Relaxed crystal structures

Mg2CrBi (P4/nmm), relaxed in r2SCAN+rVV10:
{"group": "P4/nmm", "origin": 2, "cell": {"a": 3.232, "c": 17.769}, "sites": [["Mg", "2c", 0.25, 0.25, 0.0627], ["Mg", "2c", 0.25, 0.25, 0.6386], ["Cr", "2c", 0.25, 0.25, 0.4678], ["Bi", "2c", 0.25, 0.25, 0.8088]]}

Mg2CrBi (I4/mmm), relaxed in r2SCAN+rVV10:
{"group": "I4/mmm", "cell": {"a": 4.374, "c": 9.243}, "sites": [["Mg", "4d", 0, 0.5, 0.25], ["Cr", "2a", 0, 0, 0], ["Bi", "2b", 0, 0, 0.5]]}

Mg3Bi (I4/mmm), no spin, relaxed in r2SCAN+rVV10:
{"group": "I4/mmm", "cell": {"a": 4.431, "c": 9.724}, "sites": [["Mg", "4d", 0, 0.5, 0.25], ["Mg", "2a", 0, 0, 0], ["Bi", "2b", 0, 0, 0.5]]}

Mg2CrBi (P-3m1), relaxed in r2SCAN+rVV10:
{"group": "P-3m1", "cell": {"a": 4.554, "c": 102.295}, "sites": [["Cr", "2d", "1/3", "2/3", 0.0041], ["Cr", "2c", 0, 0, 0.0122], ["Cr", "2d", "2/3", "1/3", 0.0204], ["Cr", "2d", "1/3", "2/3", 0.0285], ["Cr", "2c", 0, 0, 0.0366], ["Cr", "2d", "2/3", "1/3", 0.0448], ["Cr", "2d", "1/3", "2/3", 0.0531], ["Cr", "2c", 0, 0, 0.0606], ["Cr", "2d", "2/3", "1/3", 0.0695], ["Cr", "2d", "1/3", "2/3", 0.0775], ["Mg", "2c", 0, 0, 0.0868], ["Mg", "2d", "2/3", "1/3", 0.097], ["Mg", "2d", "1/3", "2/3", 0.1085], ["Mg", "2c", 0, 0, 0.1179], ["Mg", "2d", "2/3", "1/3", 0.128], ["Mg", "2c", 0, 0, 0.1721], ["Mg", "2c", 0, 0, 0.245], ["Mg", "2c", 0, 0, 0.3178], ["Mg", "2c", 0, 0, 0.3907], ["Mg", "2c", 0, 0, 0.4636], ["Mg", "2d", "1/3", "2/3", 0.1433], ["Mg", "2d", "1/3", "2/3", 0.2177], ["Mg", "2d", "1/3", "2/3", 0.2906], ["Mg", "2d", "1/3", "2/3", 0.3635], ["Mg", "2d", "1/3", "2/3", 0.4363], ["Mg", "2d", "2/3", "1/3", 0.1994], ["Mg", "2d", "2/3", "1/3", 0.2722], ["Mg", "2d", "2/3", "1/3", 0.3451], ["Mg", "2d", "2/3", "1/3", 0.4179], ["Mg", "2d", "2/3", "1/3", 0.4908], ["Bi", "2d", "2/3", "1/3", 0.1564], ["Bi", "2d", "2/3", "1/3", 0.2288], ["Bi", "2d", "2/3", "1/3", 0.3016], ["Bi", "2d", "2/3", "1/3", 0.3745], ["Bi", "2d", "2/3", "1/3", 0.4474], ["Bi", "2d", "1/3", "2/3", 0.1883], ["Bi", "2d", "1/3", "2/3", 0.2612], ["Bi", "2d", "1/3", "2/3", 0.3341], ["Bi", "2d", "1/3", "2/3", 0.4069], ["Bi", "2d", "1/3", "2/3", 0.4798]]}

Mg2CrBi (P-1), relaxed in r2SCAN+rVV10:
{"group": "P-1", "cell": {"a": 4.764, "b": 4.74, "c": 96.714, "alpha": 90.64, "beta": 90.85, "gamma": 120.5}, "sites": [["Cr", "2i", 0.2146, 0.2537, 0.0061], ["Cr", "2i", 0.7126, 0.2553, 0.006], ["Cr", "2i", 0.6358, 0.7541, 0.018], ["Cr", "2i", 0.1354, 0.7546, 0.0179], ["Cr", "2i", 0.062, 0.2695, 0.0299], ["Cr", "2i", 0.5644, 0.2706, 0.0309], ["Cr", "2i", 0.4829, 0.7492, 0.0422], ["Cr", "2i", 1.0065, 0.776, 0.0427], ["Cr", "2i", 0.9486, 0.2468, 0.0555], ["Cr", "2i", 0.5714, 0.4959, 0.0639], ["Mg", "2i", 0.2625, 0.8477, 0.0704], ["Mg", "2i", -0.0619, 0.1817, 0.0834], ["Mg", "2i", 0.6114, 0.5178, 0.0955], ["Mg", "2i", 0.2833, 0.854, 0.1038], ["Mg", "2i", -0.044, 0.1918, 0.1144], ["Mg", "2i", 0.3154, 0.8774, 0.1604], ["Mg", "2i", 0.3567, 0.905, 0.2358], ["Mg", "2i", 0.3982, 0.9328, 0.3113], ["Mg", "2i", 0.4393, 0.9599, 0.3868], ["Mg", "2i", 0.4798, 0.9867, 0.4623], ["Mg", "2i", 0.6325, 0.5284, 0.1307], ["Mg", "2i", 0.6743, 0.5594, 0.208], ["Mg", "2i", 0.7161, 0.5876, 0.2835], ["Mg", "2i", 0.7573, 0.6149, 0.359], ["Mg", "2i", 0.7981, 0.6417, 0.4345], ["Mg", "2i", -0.0029, 0.2227, 0.1881], ["Mg", "2i", 0.0387, 0.2506, 0.2636], ["Mg", "2i", 0.0801, 0.278, 0.3391], ["Mg", "2i", 0.121, 0.3049, 0.4146], ["Mg", "2i", 0.1615, 0.3316, 0.4901], ["Bi", "2i", -0.0256, 0.2045, 0.1442], ["Bi", "2i", 0.0137, 0.2345, 0.219], ["Bi", "2i", 0.0556, 0.2627, 0.2945], ["Bi", "2i", 0.0968, 0.2899, 0.3699], ["Bi", "2i", 0.1376, 0.3167, 0.4454], ["Bi", "2i", 0.6575, 0.5478, 0.1771], ["Bi", "2i", 0.6993, 0.5755, 0.2526], ["Bi", "2i", 0.7406, 0.603, 0.3281], ["Bi", "2i", 0.7815, 0.6299, 0.4036], ["Bi", "2i", 0.822, 0.6566, 0.4791]]}

Mg2CrBi (P2/m), relaxed in r2SCAN+rVV10:
{"group": "P2/m", "cell": {"a": 8.322, "b": 4.434, "c": 50.622, "beta": 87.15}, "sites": [["Cr", "1a", 0, 0, 0], ["Cr", "1d", 0.5, 0, 0], ["Cr", "2n", 0.25, 0.5, -0.0002], ["Cr", "2n", -0.0094, 0.5, 0.0298], ["Cr", "2m", 0.241, 0, 0.0298], ["Cr", "2n", 0.4915, 0.5, 0.0298], ["Cr", "2m", 0.7411, 0, 0.0298], ["Cr", "2m", -0.0194, 0, 0.0576], ["Cr", "2n", 0.2331, 0.5, 0.0569], ["Cr", "2m", 0.4847, 0, 0.0576], ["Cr", "2n", 0.7324, 0.5, 0.058], ["Mg", "2n", -0.02, 0.5, 0.0973], ["Mg", "2m", 0.2227, 0, 0.094], ["Mg", "2n", 0.4608, 0.5, 0.0975], ["Mg", "2m", 0.7197, 0, 0.0981], ["Mg", "2m", 0.0005, 0, 0.1448], ["Mg", "2m", 0.4175, 0, 0.1457], ["Mg", "2n", 0.7062, 0.5, 0.1422], ["Mg", "2m", 0.0621, 0, 0.2101], ["Mg", "2n", 0.4848, 0.5, 0.2025], ["Mg", "2m", 0.7005, 0, 0.2604], ["Mg", "2n", 0.1939, 0.5, 0.2623], ["Mg", "2m", 0.3708, 0, 0.2996], ["Mg", "2n", 0.8732, 0.5, 0.2987], ["Mg", "2m", 0.0229, 0, 0.3538], ["Mg", "2n", 0.5232, 0.5, 0.3532], ["Mg", "2m", 0.674, 0, 0.408], ["Mg", "2n", 0.1746, 0.5, 0.4079], ["Mg", "2m", 0.3488, 0, 0.4455], ["Mg", "2n", 0.8487, 0.5, 0.4455], ["Mg", "1c", 0, 0, 0.5], ["Mg", "1h", 0.5, 0.5, 0.5], ["Bi", "2m", 0.7052, 0, 0.1799], ["Bi", "2n", 0.1968, 0.5, 0.168], ["Bi", "2m", 0.3793, 0, 0.2402], ["Bi", "2n", 0.8842, 0.5, 0.2394], ["Bi", "2m", 0.6883, 0, 0.3201], ["Bi", "2n", 0.1889, 0.5, 0.3214], ["Bi", "2m", 0.3585, 0, 0.3863], ["Bi", "2n", 0.8574, 0.5, 0.3862], ["Bi", "2m", 0.6653, 0, 0.4673], ["Bi", "2n", 0.165, 0.5, 0.4672]]}

Mg2Bi (I4/mmm), no spin, relaxed in r2SCAN+rVV10:
{"group": "I4/mmm", "cell": {"a": 4.467, "c": 14.892}, "sites": [["Mg", "4c", 0, 0.5, 0], ["Mg", "4e", 0, 0, 0.3441], ["Bi", "4e", 0, 0, 0.1444]]}

Mg2CrBi (P4mm), relaxed in r2SCAN+rVV10:
{"group": "P4mm", "cell": {"a": 4.349, "c": 91.143}, "sites": [["Cr", "1a", 0, 0, 0.0002], ["Cr", "1b", 0.5, 0.5, 0], ["Cr", "2c", 0.5, 0, 0.015], ["Cr", "1a", 0, 0, 0.0317], ["Cr", "1b", 0.5, 0.5, 0.0316], ["Cr", "2c", 0.5, 0, 0.0476], ["Cr", "1a", 0, 0, 0.0638], ["Cr", "1b", 0.5, 0.5, 0.0638], ["Cr", "2c", 0.5, 0, 0.0799], ["Cr", "1a", 0, 0, 0.096], ["Cr", "1b", 0.5, 0.5, 0.0961], ["Cr", "2c", 0.5, 0, 0.1121], ["Cr", "1a", 0, 0, 0.1283], ["Cr", "1b", 0.5, 0.5, 0.1287], ["Cr", "2c", 0.5, 0, 0.144], ["Mg", "2c", 0.5, 0, 0.2236], ["Mg", "2c", 0.5, 0, 0.3074], ["Mg", "2c", 0.5, 0, 0.3912], ["Mg", "2c", 0.5, 0, 0.4751], ["Mg", "2c", 0.5, 0, 0.5589], ["Mg", "2c", 0.5, 0, 0.6428], ["Mg", "2c", 0.5, 0, 0.7267], ["Mg", "2c", 0.5, 0, 0.8106], ["Mg", "2c", 0.5, 0, 0.8944], ["Mg", "2c", 0.5, 0, 0.9785], ["Mg", "1b", 0.5, 0.5, 0.1661], ["Mg", "1b", 0.5, 0.5, 0.2809], ["Mg", "1b", 0.5, 0.5, 0.334], ["Mg", "1b", 0.5, 0.5, 0.4485], ["Mg", "1b", 0.5, 0.5, 0.5016], ["Mg", "1b", 0.5, 0.5, 0.6163], ["Mg", "1b", 0.5, 0.5, 0.6694], ["Mg", "1b", 0.5, 0.5, 0.784], ["Mg", "1b", 0.5, 0.5, 0.8371], ["Mg", "1b", 0.5, 0.5, 0.9514], ["Mg", "1a", 0, 0, 0.1982], ["Mg", "1a", 0, 0, 0.2502], ["Mg", "1a", 0, 0, 0.3647], ["Mg", "1a", 0, 0, 0.4178], ["Mg", "1a", 0, 0, 0.5324], ["Mg", "1a", 0, 0, 0.5855], ["Mg", "1a", 0, 0, 0.7001], ["Mg", "1a", 0, 0, 0.7532], ["Mg", "1a", 0, 0, 0.8679], ["Mg", "1a", 0, 0, 0.9208], ["Bi", "1a", 0, 0, 0.1653], ["Bi", "1a", 0, 0, 0.2831], ["Bi", "1a", 0, 0, 0.3316], ["Bi", "1a", 0, 0, 0.4508], ["Bi", "1a", 0, 0, 0.4993], ["Bi", "1a", 0, 0, 0.6186], ["Bi", "1a", 0, 0, 0.6671], ["Bi", "1a", 0, 0, 0.7863], ["Bi", "1a", 0, 0, 0.8348], ["Bi", "1a", 0, 0, 0.9539], ["Bi", "1b", 0.5, 0.5, 0.1991], ["Bi", "1b", 0.5, 0.5, 0.2477], ["Bi", "1b", 0.5, 0.5, 0.367], ["Bi", "1b", 0.5, 0.5, 0.4155], ["Bi", "1b", 0.5, 0.5, 0.5347], ["Bi", "1b", 0.5, 0.5, 0.5832], ["Bi", "1b", 0.5, 0.5, 0.7024], ["Bi", "1b", 0.5, 0.5, 0.7509], ["Bi", "1b", 0.5, 0.5, 0.8702], ["Bi", "1b", 0.5, 0.5, 0.9185]]}

Mg2CrBi (Cmcm), relaxed in r2SCAN+rVV10:
{"group": "Cmcm", "cell": {"a": 4.344, "b": 182.32, "c": 4.345}, "sites": [["Cr", "4c", 0, 0.004, 0.75], ["Cr", "4c", 0.5, 0.004, 0.25], ["Cr", "4c", 0, 0.0121, 0.25], ["Cr", "4c", 0.5, 0.0121, 0.75], ["Cr", "4c", 0, 0.0202, 0.75], ["Cr", "4c", 0.5, 0.0201, 0.25], ["Cr", "4c", 0, 0.0282, 0.25], ["Cr", "4c", 0.5, 0.0285, 0.75], ["Cr", "4c", 0, 0.0362, 0.75], ["Cr", "4c", 0.5, 0.0362, 0.25], ["Mg", "4c", 0, 0.0611, 0.75], ["Mg", "4c", 0.5, 0.0611, 0.25], ["Mg", "4c", 0, 0.1033, 0.75], ["Mg", "4c", 0.5, 0.1033, 0.25], ["Mg", "4c", 0, 0.1452, 0.75], ["Mg", "4c", 0.5, 0.1452, 0.25], ["Mg", "4c", 0, 0.1871, 0.75], ["Mg", "4c", 0.5, 0.1871, 0.25], ["Mg", "4c", 0, 0.229, 0.75], ["Mg", "4c", 0.5, 0.229, 0.25], ["Mg", "4c", 0.5, 0.0475, 0.75], ["Mg", "4c", 0.5, 0.0748, 0.75], ["Mg", "4c", 0, 0.09, 0.25], ["Mg", "4c", 0, 0.1165, 0.25], ["Mg", "4c", 0.5, 0.1319, 0.75], ["Mg", "4c", 0.5, 0.1584, 0.75], ["Mg", "4c", 0, 0.1738, 0.25], ["Mg", "4c", 0, 0.2004, 0.25], ["Mg", "4c", 0.5, 0.2158, 0.75], ["Mg", "4c", 0.5, 0.2423, 0.75], ["Bi", "4c", 0, 0.0478, 0.25], ["Bi", "4c", 0, 0.0731, 0.25], ["Bi", "4c", 0.5, 0.0911, 0.75], ["Bi", "4c", 0.5, 0.1154, 0.75], ["Bi", "4c", 0, 0.133, 0.25], ["Bi", "4c", 0, 0.1573, 0.25], ["Bi", "4c", 0.5, 0.175, 0.75], ["Bi", "4c", 0.5, 0.1992, 0.75], ["Bi", "4c", 0, 0.2169, 0.25], ["Bi", "4c", 0, 0.2412, 0.25]]}

Mg2CrBi (Cmmm), relaxed in r2SCAN+rVV10:
{"group": "Cmmm", "cell": {"a": 4.331, "b": 186.557, "c": 4.33}, "sites": [["Mg", "2b", 0.5, 0, 0], ["Mg", "2d", 0, 0, 0.5], ["Mg", "4i", 0.5, 0.0411, 0], ["Mg", "4j", 0, 0.0411, 0.5], ["Mg", "4i", 0.5, 0.0816, 0], ["Mg", "4i", 0.5, 0.1221, 0], ["Mg", "4j", 0, 0.1221, 0.5], ["Mg", "4i", 0.5, 0.1631, 0], ["Mg", "4j", 0, 0.1631, 0.5], ["Mg", "4i", 0.5, 0.2044, 0], ["Mg", "4j", 0, 0.2044, 0.5], ["Mg", "4j", 0.5, 0.013, 0.5], ["Mg", "4i", 0, 0.0281, 0], ["Mg", "4i", 0, 0.055, 0], ["Mg", "4j", 0.5, 0.0684, 0.5], ["Mg", "4i", 0, 0.0947, 0], ["Mg", "4j", 0.5, 0.1082, 0.5], ["Mg", "4j", 0.5, 0.135, 0.5], ["Mg", "4i", 0, 0.1501, 0], ["Mg", "4i", 0, 0.1761, 0], ["Mg", "4j", 0.5, 0.191, 0.5], ["Bi", "4i", 0, 0.0119, 0], ["Bi", "4j", 0.5, 0.0291, 0.5], ["Bi", "4j", 0.5, 0.0526, 0.5], ["Bi", "4i", 0, 0.071, 0], ["Bi", "4j", 0.5, 0.0921, 0.5], ["Bi", "4i", 0, 0.1105, 0], ["Bi", "4i", 0, 0.134, 0], ["Bi", "4j", 0.5, 0.1512, 0.5], ["Bi", "4j", 0.5, 0.1749, 0.5], ["Bi", "4i", 0, 0.1923, 0], ["Cr", "4i", 0, 0.215, 0], ["Cr", "4j", 0.5, 0.2149, 0.5], ["Cr", "4i", 0.5, 0.2222, 0], ["Cr", "4j", 0, 0.2222, 0.5], ["Cr", "4i", 0, 0.2304, 0], ["Cr", "4j", 0.5, 0.2303, 0.5], ["Cr", "4i", 0.5, 0.2381, 0], ["Cr", "4j", 0, 0.2382, 0.5], ["Cr", "4i", 0, 0.2461, 0], ["Cr", "4j", 0.5, 0.2461, 0.5]]}

Mg2CrBi (Cmcm), relaxed in r2SCAN+rVV10:
{"group": "Cmcm", "cell": {"a": 4.332, "b": 184.948, "c": 4.332}, "sites": [["Cr", "4c", 0, 0.0039, 0.25], ["Cr", "4c", 0.5, 0.004, 0.75], ["Cr", "4c", 0, 0.012, 0.75], ["Cr", "4c", 0.5, 0.012, 0.25], ["Cr", "4c", 0, 0.0198, 0.25], ["Cr", "4c", 0.5, 0.0198, 0.75], ["Cr", "4c", 0, 0.028, 0.75], ["Cr", "4c", 0.5, 0.028, 0.25], ["Cr", "4c", 0, 0.0353, 0.25], ["Cr", "4c", 0.5, 0.0354, 0.75], ["Mg", "4c", 0, 0.0461, 0.75], ["Mg", "4c", 0.5, 0.046, 0.25], ["Mg", "4c", 0, 0.0877, 0.75], ["Mg", "4c", 0.5, 0.0877, 0.25], ["Mg", "4c", 0, 0.1292, 0.75], ["Mg", "4c", 0.5, 0.1292, 0.25], ["Mg", "4c", 0, 0.1877, 0.75], ["Mg", "4c", 0.5, 0.1877, 0.25], ["Mg", "4c", 0, 0.2293, 0.75], ["Mg", "4c", 0.5, 0.2293, 0.25], ["Mg", "4c", 0.5, 0.0595, 0.75], ["Mg", "4c", 0, 0.0746, 0.25], ["Mg", "4c", 0, 0.1008, 0.25], ["Mg", "4c", 0.5, 0.116, 0.75], ["Mg", "4c", 0.5, 0.1429, 0.75], ["Mg", "4c", 0, 0.1584, 0.25], ["Mg", "4c", 0.5, 0.174, 0.75], ["Mg", "4c", 0.5, 0.2009, 0.75], ["Mg", "4c", 0, 0.2161, 0.25], ["Mg", "4c", 0, 0.2424, 0.25], ["Bi", "4c", 0, 0.0582, 0.25], ["Bi", "4c", 0.5, 0.0757, 0.75], ["Bi", "4c", 0.5, 0.0996, 0.75], ["Bi", "4c", 0, 0.117, 0.25], ["Bi", "4c", 0, 0.141, 0.25], ["Bi", "4c", 0.5, 0.1584, 0.75], ["Bi", "4c", 0, 0.1759, 0.25], ["Bi", "4c", 0, 0.1999, 0.25], ["Bi", "4c", 0.5, 0.2173, 0.75], ["Bi", "4c", 0.5, 0.2413, 0.75]]}

Mg2CrBi (Pmma), relaxed in r2SCAN+rVV10:
{"group": "Pmma", "cell": {"a": 4.363, "b": 4.361, "c": 54.651}, "sites": [["Mg", "2e", 0.25, 0, 0.0202], ["Mg", "2e", 0.25, 0, 0.1613], ["Mg", "2e", 0.25, 0, 0.3007], ["Mg", "2e", 0.25, 0, 0.657], ["Mg", "2e", 0.25, 0, 0.7435], ["Mg", "2e", 0.25, 0, 0.9334], ["Mg", "2f", 0.25, 0.5, 0.117], ["Mg", "2f", 0.25, 0.5, 0.2054], ["Mg", "2f", 0.25, 0.5, 0.3965], ["Mg", "2f", 0.25, 0.5, 0.6993], ["Mg", "2f", 0.25, 0.5, 0.8387], ["Mg", "2f", 0.25, 0.5, 0.9785], ["Cr", "2e", 0.25, 0, 0.4332], ["Cr", "2e", 0.25, 0, 0.4865], ["Cr", "2e", 0.25, 0, 0.5405], ["Cr", "2f", 0.25, 0.5, 0.4589], ["Cr", "2f", 0.25, 0.5, 0.5133], ["Cr", "2f", 0.25, 0.5, 0.5667], ["Bi", "2e", 0.25, 0, 0.6024], ["Bi", "2e", 0.25, 0, 0.7984], ["Bi", "2e", 0.25, 0, 0.879], ["Bi", "2f", 0.25, 0.5, 0.0612], ["Bi", "2f", 0.25, 0.5, 0.2605], ["Bi", "2f", 0.25, 0.5, 0.3414]]}
